Relaxed surfaces of Cu2ZnSiSSe3 (P1)

Miller indices refer to the conventional cell with roughly a = 5.5 Å, b = 5.5 Å, c = 6.6 Å, alpha = 65.7°, beta = 65.7°, gamma = 90.0°. A slab's termination, or an adsorbate's site, needn't be the most stable one. Unless it was free, the lattice is the bulk crystal's, which may come from another functional.

A (101) slab (6 Cu, 3 S, 9 Se, 3 Si and 3 Zn atoms), relaxed in r2SCAN+rVV10 with the first 8 atoms held:
24
Lattice="5.4545 0 0 -2.6773 6.0166 0 0 0 28.0383" pbc="T T F"
Cu 2.828 3.597 11.949
Se 1.353 1.772 12.547
Cu -0.049 5.849 13.116
S -1.262 4.058 13.72
Si -0.026 2.369 14.279
Se 4.09 0.598 14.861
Zn 2.795 4.719 15.468
Se 1.29 2.908 16.089
Se 0.97 4.196 7.351
Cu 2.736 5.447 7.965
Cu 2.364 2.715 8.531
S 1.53 0.602 8.835
Si 0.054 4.857 9.348
Se -1.318 3.096 9.981
Zn 0.053 1.172 10.623
Se 1.325 5.367 11.19
Cu 2.739 1.094 16.847
Se -1.37 5.272 17.422
Cu 0.038 3.44 18.131
S 4.224 1.598 18.475
Si 2.724 5.903 19.212
Zn 2.419 2.087 19.774
Se 1.372 4.215 19.928
Se 1.173 0.478 20.96

A (101) slab (12 Cu, 6 S, 18 Se, 6 Si and 6 Zn atoms), relaxed in r2SCAN+rVV10 with the first 20 atoms held:
48
Lattice="6.5854 0 0 -2.1503 9.9668 0 0 0 28.7774" pbc="T T F"
Cu 4.355 0.937 11.949
Cu -0.013 5.92 11.949
Se 3.286 3.027 12.547
Se -1.082 8.01 12.547
Cu 0.996 2.65 13.116
Cu 3.214 7.633 13.116
S -0.147 4.487 13.72
S 2.07 9.47 13.72
Si 4.392 4.044 14.279
Si 0.024 9.027 14.279
Se 1.101 1.004 14.861
Se 3.318 5.988 14.861
Zn 5.392 0.512 15.468
Zn 1.025 5.495 15.468
Se 4.35 2.622 16.089
Se -0.018 7.606 16.089
Cu 2.12 1.964 16.828
Cu 4.337 6.947 16.828
Se 1.052 4.053 17.426
Se 3.269 9.037 17.426
Se 5.578 2.381 7.456
Se 1.301 7.118 7.491
Cu 6.012 0.253 8.013
Cu 3.62 1.776 8.645
Cu -0.698 6.795 8.61
S 2.1 3.423 8.783
S 4.291 8.322 8.899
Si 2.177 7.877 9.335
Si 0.085 3.018 9.35
Se -1.031 4.943 10.019
Se 1.191 9.885 10.031
Zn 3.221 4.453 10.492
Zn -1.128 9.484 10.553
Se -0.016 1.606 11.217
Se 2.214 6.537 11.245
Cu 5.377 3.526 18.068
Cu 0.958 8.461 18.09
S 2.022 0.455 18.492
S 4.166 5.41 18.492
Si -0.035 0.172 19.155
Si 2.151 4.952 19.209
Zn 3.208 1.927 19.735
Zn -1.346 6.967 19.657
Se 5.571 2.055 19.944
Cu 2.561 8.521 19.909
Se 1.013 6.81 20.018
Se 2.234 3.653 21.004
Se 4.56 8.794 21.026

A (011) slab (6 Cu, 3 S, 9 Se, 3 Si and 3 Zn atoms), relaxed in r2SCAN+rVV10 with the first 10 atoms held:
24
Lattice="5.4639 0 0 2.6934 6.0094 0 0 0 28.2357" pbc="T T F"
Cu 5.458 4.859 11.412
Se 1.245 0.647 11.947
Zn 2.632 2.539 12.553
S 6.825 4.393 13.18
Si 5.384 0.064 13.729
Se 4.098 1.852 14.367
Cu 5.473 3.746 14.853
Se 3.98 5.507 15.492
Cu 2.735 1.292 16.289
Se 6.679 3.09 16.823
Se 3.859 4.206 7.035
S 1.379 1.998 8.228
Zn 4.984 5.927 8.175
Si 2.666 3.6 8.802
Se 6.869 5.419 9.555
Cu 5.536 1.343 9.91
Se 4.01 3.061 10.643
Zn 2.637 4.964 17.411
S 4.127 0.842 18.013
Si 5.391 2.5 18.629
Se 4.2 4.394 19.261
Cu 2.45 0.644 19.384
Cu 2.549 3.15 20.15
Se 0.829 1.795 20.624

A (010) slab (6 Cu, 3 S, 9 Se, 3 Si and 3 Zn atoms), relaxed in r2SCAN+rVV10 with the first 8 atoms held:
24
Lattice="5.4639 0 0 2.7229 6.0414 0 0 0 28.0097" pbc="T T F"
Cu 2.746 3.447 11.921
S 4.113 1.745 12.588
Cu 2.761 0.012 13.054
Se 6.69 4.077 13.687
Si 5.366 2.294 14.268
Se 1.269 0.536 14.853
Zn 2.614 4.703 15.572
Se 4.08 2.834 16.089
S 4.489 4.148 7.523
Cu 2.826 5.405 7.946
Cu 3.016 2.866 8.561
Se 3.89 0.614 8.788
Si 5.355 4.792 9.378
Se 6.725 3.046 10.037
Zn 5.341 1.136 10.736
Se 4.106 5.335 11.222
Cu 2.747 0.928 16.809
S 6.824 5.256 17.425
Cu 5.387 3.605 17.988
Se 1.135 1.568 18.445
Si 8.058 5.784 19.175
Se 4.021 4.15 19.848
Zn 2.989 2.012 19.853
Se 4.149 0.302 20.962

A (100) slab (6 Cu, 3 S, 9 Se, 3 Si and 3 Zn atoms), relaxed in r2SCAN+rVV10 with the first 10 atoms held:
24
Lattice="5.4545 0 0 -2.7068 6.0383 0 0 0 28.0533" pbc="T T F"
Cu 0.051 2.582 11.26
S 1.415 4.284 11.932
Zn 2.724 0.048 12.427
Se 4.031 1.989 13.087
Si 2.652 3.741 13.626
Se -1.487 5.521 14.257
Cu -0.149 1.307 14.99
Se 1.312 3.168 15.4
Cu 0.021 5.076 16.122
S 4.092 0.739 16.793
S 1.498 1.835 7.131
Zn 0.367 3.48 8.149
Se 1.364 5.629 8.059
Si 2.656 1.233 8.739
Se 3.924 3.045 9.509
Cu 2.511 4.924 10.02
Se 1.337 0.65 10.572
Zn 2.689 2.528 17.25
Se -1.492 4.523 17.91
Si 5.285 0.23 18.525
Se 1.097 2.089 19.103
Cu 0.205 4.323 19.439
Cu 2.686 0.816 20.06
Se 1.764 5.61 20.582
